Relaxed crystal structures

Pb3O2(OH)Cl (Pmc21), relaxed in r2SCAN+rVV10:
{"group": "Pmc2_1", "cell": {"a": 5.791, "b": 6.87, "c": 15.079}, "sites": [["Pb", "2a", 0, 0.0354, 0], ["Pb", "2a", 0, 0.1255, 0.273], ["Pb", "2a", 0, 0.4295, 0.61], ["Pb", "2b", 0.5, 0.0854, 0.6407], ["Pb", "2b", 0.5, 0.2104, 0.8737], ["Pb", "2b", 0.5, 0.295, 0.4278], ["O", "2a", 0, 0.2002, 0.7249], ["O", "2b", 0.5, 0.1646, 0.0289], ["O", "4c", 0.248, 0.0415, 0.3783], ["O", "4c", 0.2506, 0.2157, 0.5489], ["H", "2a", 0, 0.2797, 0.7785], ["H", "2b", 0.5, 0.2831, 0.0643], ["Cl", "2a", 0, 0.4716, 0.8959], ["Cl", "2b", 0.5, 0.4544, 0.1988]]}

Pb2ZrTiO6 (R3), relaxed in r2SCAN+rVV10:
{"group": "R3", "cell": {"a": 5.713, "c": 14.111}, "sites": [["Pb", "3a", 0, 0, 0.283], ["Pb", "3a", 0, 0, 0.7855], ["Ti", "3a", 0, 0, 0.0182], ["Zr", "3a", 0, 0, 0.5182], ["O", "9b", 0.1419, 0.3325, 0.0839], ["O", "9b", 0.6463, 0.8513, 0.5887]]}

Pb(IO3)F (Pca21), relaxed in r2SCAN+rVV10:
{"group": "Pca2_1", "cell": {"a": 6.037, "b": 10.64, "c": 5.841}, "sites": [["Pb", "4a", 0.0153, 0.1309, 0], ["F", "4a", 0.248, -0.0113, 0.2245], ["I", "4a", 0.5128, 0.361, -0.0041], ["O", "4a", 0.4328, 0.1988, 0.937], ["O", "4a", 0.774, 0.3198, 0.1359], ["O", "4a", 0.3489, 0.3878, 0.2522]]}

Pb2O(IO3)2 (Pc), relaxed in r2SCAN+rVV10:
{"group": "Pc", "cell": {"a": 10.257, "b": 6.19, "c": 5.97, "beta": 88.4}, "sites": [["Pb", "2a", 0.12, 0.8205, 0], ["Pb", "2a", 0.8761, 0.2169, 0.017], ["O", "2a", 0.9893, 0.001, 0.2518], ["I", "2a", 0.3652, 0.2654, 1.0254], ["O", "2a", 0.1942, 0.1854, 0.9818], ["O", "2a", 0.3318, 0.522, 0.1584], ["O", "2a", 0.3913, 0.0982, 0.2701], ["I", "2a", 0.6504, 0.7545, 1.0287], ["O", "2a", 0.8178, 0.6842, 0.9612], ["O", "2a", 0.6914, 0.0165, 0.1581], ["O", "2a", 0.6233, 0.6029, 0.285]]}

Pb2WO4F2 (Aea2), relaxed in r2SCAN:
{"group": "Aea2", "cell": {"a": 5.52, "b": 17.189, "c": 5.619}, "sites": [["W", "4a", 0, 0, 0.01], ["Pb", "8b", 0.515, 0.1581, -0.0182], ["F", "8b", 0.2386, 0.2557, 0.2722], ["O", "8b", 0.9163, 0.1017, 0.0887], ["O", "8b", 0.2591, 0.0215, 0.306]]}

Pb2MoO4F2 (Aea2), relaxed in r2SCAN+rVV10:
{"group": "Aea2", "cell": {"a": 5.616, "b": 16.473, "c": 5.658}, "sites": [["Mo", "4a", 0, 0, 0], ["Pb", "8b", 0.5143, 0.157, 0.9881], ["F", "8b", 0.2432, 0.2516, 0.2772], ["O", "8b", 0.9193, 0.1036, 0.0912], ["O", "8b", 0.263, 0.0232, 0.3049]]}
